Relaxed point defects in ScSi2Hf (Amm2)

Each is one defect in a periodic cell, named by the atoms that it adds and removes. Nearby atoms may have rearranged, and its site needn't be the most stable one. Unless it was free, the lattice is the bulk crystal's, which may come from another functional.

One Sc vacancy (Hf12Sc11Si24), relaxed in r2SCAN:
47
Lattice="0 0 -9.8348 -7.4018 5.7314 4.9174 7.4018 5.7314 -4.9174" pbc="T T T"
Si 3.714 5.731 -10.66
Si 1.801 1.852 -9.041
Si 1.862 5.731 -9.045
Si 5.564 5.731 -9.041
Si 1.801 9.611 -9.041
Sc 0 3.84 -8.44
Sc 3.704 3.821 -8.433
Sc 0 7.623 -8.44
Sc 3.704 7.642 -8.433
Hf -1.85 1.922 -6.293
Hf 1.85 1.922 -6.293
Hf -1.86 5.731 -6.299
Hf 1.86 5.731 -6.299
Hf 5.557 5.731 -6.288
Hf -1.85 9.541 -6.293
Hf 1.85 9.541 -6.293
Si 0 0 -5.801
Si -3.717 3.808 -5.705
Si 0 3.831 -5.739
Si 3.717 3.808 -5.705
Si 0 7.632 -5.739
Si -3.717 7.655 -5.705
Si 3.717 7.655 -5.705
Si -1.851 3.825 -4.125
Si 1.851 3.825 -4.125
Si -1.851 7.638 -4.125
Si 1.851 7.638 -4.125
Sc 0 1.914 -3.524
Sc -3.715 5.731 -3.524
Sc 0 5.731 -3.516
Sc 3.715 5.731 -3.524
Sc 0 9.549 -3.524
Hf -1.847 3.827 -1.38
Hf 1.847 3.827 -1.38
Hf -1.847 7.636 -1.38
Hf 1.847 7.636 -1.38
Si 0 1.901 -0.809
Si -3.714 5.731 -0.825
Si 0 5.731 -0.803
Si 0 9.562 -0.809
Si -1.801 1.852 0.794
Si -5.564 5.731 0.794
Si -1.862 5.731 0.79
Si -1.801 9.611 0.794
Sc -3.704 3.821 1.402
Sc -3.704 7.642 1.402
Hf -5.557 5.731 3.547

One Hf vacancy (Hf11Sc12Si24), relaxed in r2SCAN:
47
Lattice="0 0 -9.8348 -7.4018 5.7314 4.9174 7.4018 5.7314 -4.9174" pbc="T T T"
Si 3.723 5.731 -10.632
Si 1.85 1.922 -9.05
Si 1.85 9.54 -9.05
Si 1.85 5.731 -9.041
Si 5.575 5.731 -9.016
Sc 0.001 3.835 -8.43
Sc 3.7 3.835 -8.43
Sc 0.001 7.628 -8.43
Sc 3.7 7.628 -8.43
Hf -1.833 1.909 -6.295
Hf 1.85 1.918 -6.317
Hf -1.852 5.731 -6.286
Hf 1.85 5.731 -6.296
Hf 5.553 5.731 -6.286
Hf 1.85 9.545 -6.317
Hf -1.833 9.554 -6.295
Si 0.005 3.822 -5.72
Si 3.696 3.822 -5.72
Si -3.744 3.862 -5.721
Si -3.744 7.601 -5.721
Si 0.005 7.641 -5.72
Si 3.696 7.641 -5.72
Si -1.858 3.803 -4.143
Si 1.85 3.832 -4.108
Si 1.85 7.631 -4.108
Si -1.858 7.659 -4.143
Sc -7.395 5.731 -3.554
Sc -3.707 5.731 -3.554
Sc 0.019 1.911 -3.519
Sc -0.009 5.731 -3.515
Sc 3.71 5.731 -3.515
Sc 0.019 9.552 -3.519
Hf -1.868 3.823 -1.378
Hf 1.85 3.865 -1.369
Hf -1.868 7.64 -1.378
Hf 1.85 7.598 -1.369
Si 0.043 1.87 -0.803
Si -7.393 5.731 -0.837
Si -3.71 5.731 -0.837
Si -0.022 5.731 -0.798
Si 0.043 9.593 -0.803
Si -5.551 5.731 0.736
Si -1.843 1.928 0.775
Si -1.874 5.731 0.819
Si -1.843 9.535 0.775
Sc -3.72 3.821 1.398
Sc -3.72 7.642 1.398

One Si vacancy (Hf12Sc12Si23, net moment 0.8 μB), relaxed in r2SCAN:
47
Lattice="0 0 -9.8348 -7.4018 5.7314 4.9174 7.4018 5.7314 -4.9174" pbc="T T T"
Sc 7.392 5.731 -13.347
Si 3.688 5.731 -10.658
Si 1.85 5.731 -9.052
Si 5.553 5.731 -9.063
Si 1.85 1.912 -9.029
Si 1.85 9.55 -9.029
Sc -0.009 3.822 -8.435
Sc 3.709 3.822 -8.435
Sc -0.009 7.641 -8.435
Sc 3.709 7.641 -8.435
Hf -1.856 1.904 -6.308
Hf 1.85 1.887 -6.302
Hf -1.865 5.731 -6.312
Hf 1.85 5.731 -6.305
Hf 5.566 5.731 -6.312
Hf -1.856 9.559 -6.308
Hf 1.85 9.576 -6.302
Si -3.701 3.823 -5.724
Si -0.002 3.821 -5.727
Si 3.703 3.821 -5.727
Si -3.701 7.64 -5.724
Si -0.002 7.642 -5.727
Si 3.703 7.642 -5.727
Si -1.837 3.813 -4.131
Si 1.85 3.778 -4.128
Si -1.837 7.649 -4.131
Si 1.85 7.685 -4.128
Sc 0.011 1.87 -3.518
Sc -3.691 5.731 -3.513
Sc 0.014 5.731 -3.524
Sc 3.687 5.731 -3.524
Sc 0.011 9.593 -3.518
Hf -1.845 3.827 -1.391
Hf 1.85 3.812 -1.388
Hf -1.845 7.635 -1.391
Hf 1.85 7.651 -1.388
Si 0 1.909 -0.806
Si -7.385 5.731 -0.77
Si -3.717 5.731 -0.77
Si 0.013 5.731 -0.823
Si 0 9.554 -0.806
Si -1.864 1.918 0.787
Si -1.852 5.731 0.772
Si -1.864 9.545 0.787
Sc -3.712 3.861 1.4
Sc -3.712 7.602 1.4
Hf -5.551 5.731 3.611
